Relaxed surfaces of ThPd2Si2 (I4/mmm)

Miller indices refer to the conventional cell with roughly a = 4.2 Å, c = 9.9 Å. A slab's termination, or an adsorbate's site, needn't be the most stable one. Unless it was free, the lattice is the bulk crystal's, which may come from another functional.

A (103) slab (12 Pd, 12 Si and 6 Th atoms), relaxed in PBEsol:
30
Lattice="4.1865 0 0 -2.0933 8.0143 0 0 0 29.926" pbc="T T F"
Si 0 6.982 8.138
Pd 2.093 1.432 8.156
Th 2.093 4.745 8.566
Si 0 2.45 8.68
Pd 2.093 7.833 9.052
Pd 0 6.284 10.475
Si 0 3.801 10.664
Th 2.094 1.454 11.065
Si 2.093 7.098 11.43
Pd 2.093 4.628 11.701
Pd 0 3.002 13.005
Si 0 0.557 13.278
Th 0 6.176 13.682
Si 2.093 3.812 14.038
Pd 2.094 1.344 14.312
Pd 2.093 7.75 15.614
Si 2.093 5.283 15.888
Th 0 2.918 16.244
Si 2.093 0.523 16.648
Pd 0 6.093 16.921
Pd 2.093 4.467 18.225
Si 2.093 1.997 18.496
Th 2.093 7.64 18.861
Si 0 5.294 19.262
Pd 0 2.811 19.451
Pd 2.093 1.261 20.874
Si 0 6.645 21.246
Th 2.093 4.35 21.36
Si 0 2.112 21.788
Pd 2.094 7.663 21.77

A (112) slab (12 Pd, 12 Si and 6 Th atoms), relaxed in PBEsol:
30
Lattice="5.7929 0 0 0 5.9206 0 0 0 29.5508" pbc="T T F"
Si 3.278 0 7.854
Pd 1.439 1.431 8.513
Th 4.325 2.96 8.512
Pd 1.439 4.49 8.513
Si 5.301 0 8.994
Si 1.754 2.96 10.334
Th 2.757 0 10.995
Pd 5.667 1.478 10.96
Pd 5.667 4.442 10.96
Si 3.778 2.96 11.544
Si 0.238 0 12.909
Pd 4.146 1.483 13.503
Th 1.254 2.96 13.502
Pd 4.146 4.438 13.503
Si 2.266 0 14.113
Si 4.523 2.96 15.438
Th 5.535 0 16.049
Pd 2.643 1.477 16.048
Pd 2.643 4.443 16.048
Si 0.758 2.96 16.642
Si 3.01 0 18.007
Pd 1.122 1.482 18.591
Th 4.032 2.96 18.556
Pd 1.122 4.439 18.591
Si 5.035 0 19.217
Si 1.488 2.96 20.557
Th 2.464 0 21.039
Pd 5.35 1.529 21.038
Pd 5.35 4.391 21.038
Si 3.511 2.96 21.697

A (102) slab (28 Pd, 28 Si and 14 Th atoms), relaxed in PBEsol:
70
Lattice="4.1865 0 0 0 26.0217 0 0 0 26.8354" pbc="T T F"
Th 0 0.093 8.151
Pd 0 9.62 8.222
Pd 0 22.803 8.178
Si 2.093 23.93 8.427
Si 0 20.364 8.64
Si 0 7.226 8.687
Si 2.093 10.653 8.699
Pd 2.093 8.252 9.43
Pd 2.093 21.373 9.35
Pd 2.093 1.863 9.526
Th 2.093 5.137 9.497
Th 2.093 18.247 9.499
Pd 2.093 14.936 9.714
Si 0 2.976 10.017
Si 0 16.01 10.04
Si 2.093 12.539 10.128
Si 2.093 25.53 10.231
Pd 0 13.509 10.93
Th 0 10.31 11.047
Th 0 23.331 11.009
Pd 0 0.601 11.072
Pd 0 7.082 11.113
Pd 0 20.091 11.077
Si 0 4.678 11.742
Si 0 17.704 11.742
Si 2.093 21.075 11.827
Si 2.093 8.059 11.923
Th 2.093 2.451 12.592
Pd 2.093 5.673 12.631
Pd 2.093 12.252 12.58
Th 2.093 15.484 12.553
Pd 2.093 18.717 12.621
Pd 2.093 25.241 12.64
Si 2.093 22.885 13.333
Si 2.093 9.89 13.431
Si 0 13.207 13.404
Si 0 0.213 13.503
Pd 0 4.381 14.214
Pd 0 17.425 14.205
Th 0 20.647 14.243
Pd 0 23.879 14.195
Th 0 7.613 14.282
Pd 0 10.845 14.256
Si 0 15.039 14.913
Si 0 2.023 15.009
Si 2.093 5.394 15.093
Si 2.093 18.42 15.093
Pd 2.093 16.015 15.722
Pd 2.093 3.007 15.758
Th 2.093 12.788 15.788
Pd 2.093 22.496 15.763
Th 2.093 25.788 15.826
Pd 2.093 9.588 15.906
Si 0 23.589 16.605
Si 0 10.558 16.708
Si 2.093 7.088 16.796
Si 2.093 20.121 16.818
Pd 0 8.162 17.122
Th 0 4.85 17.337
Th 0 17.961 17.339
Pd 0 21.234 17.31
Pd 0 14.845 17.406
Pd 0 1.725 17.485
Si 0 12.445 18.136
Si 2.093 15.871 18.149
Si 2.093 2.734 18.195
Si 0 25.189 18.408
Pd 2.093 13.477 18.614
Pd 2.093 0.295 18.657
Th 2.093 23.004 18.684

A (114) slab (24 Pd, 24 Si and 12 Th atoms), relaxed in PBEsol:
60
Lattice="8.2832 0 0 4.0512 11.0592 0 0 0 27.0524" pbc="T T F"
Th 0.102 0.019 8.126
Si 9.623 10.041 8.672
Pd 2.012 2.335 8.835
Si 7.932 2.917 8.806
Si 3.318 4.41 8.784
Si 5.769 8.667 8.804
Pd 7.174 10.676 8.819
Pd 9.284 4.927 8.957
Pd 8.149 8.115 8.98
Th 5.108 1.941 9.73
Th 2.997 7.507 9.73
Pd 7.063 4.272 10.641
Si 4.722 4.981 10.558
Si 8.404 6.385 10.624
Si 2.274 0.853 10.707
Pd 6.003 7.08 10.651
Si 10.86 10.503 10.655
Pd 8.189 1.497 10.81
Pd 4.959 9.858 10.826
Th 1.911 3.894 11.626
Th 8.089 9.441 11.592
Si 9.862 6.935 12.446
Si 3.703 1.425 12.503
Pd 6.041 0.716 12.625
Si 7.36 2.834 12.65
Pd 5.004 3.526 12.563
Pd 3.97 6.246 12.551
Pd 11.154 9.033 12.622
Si 5.258 8.328 12.658
Th 7.048 5.869 13.48
Th 0.874 0.333 13.573
Si 8.845 3.367 14.403
Pd 10.164 5.485 14.428
Pd 9.103 8.227 14.43
Si 6.715 8.932 14.394
Pd 2.918 2.675 14.489
Si 4.219 4.776 14.549
Pd 8.003 11.014 14.501
Si 10.394 10.325 14.606
Th 6.011 2.307 15.426
Th 3.884 7.819 15.461
Pd 8.016 4.704 16.243
Pd 7.014 7.402 16.227
Si 5.648 5.348 16.345
Pd 0.859 1.93 16.411
Si 9.397 6.757 16.397
Pd 5.97 10.18 16.402
Si 11.852 10.876 16.428
Si 3.2 1.22 16.495
Th 2.814 4.26 17.322
Th 8.976 9.754 17.323
Pd 6.921 1.274 18.095
Pd 3.824 9.145 18.073
Si 8.273 3.284 18.246
Pd 5.91 3.866 18.217
Pd 4.799 6.584 18.233
Si 6.204 8.593 18.248
Si 4.604 1.791 18.268
Si 10.633 7.22 18.38
Th 7.82 6.182 18.927
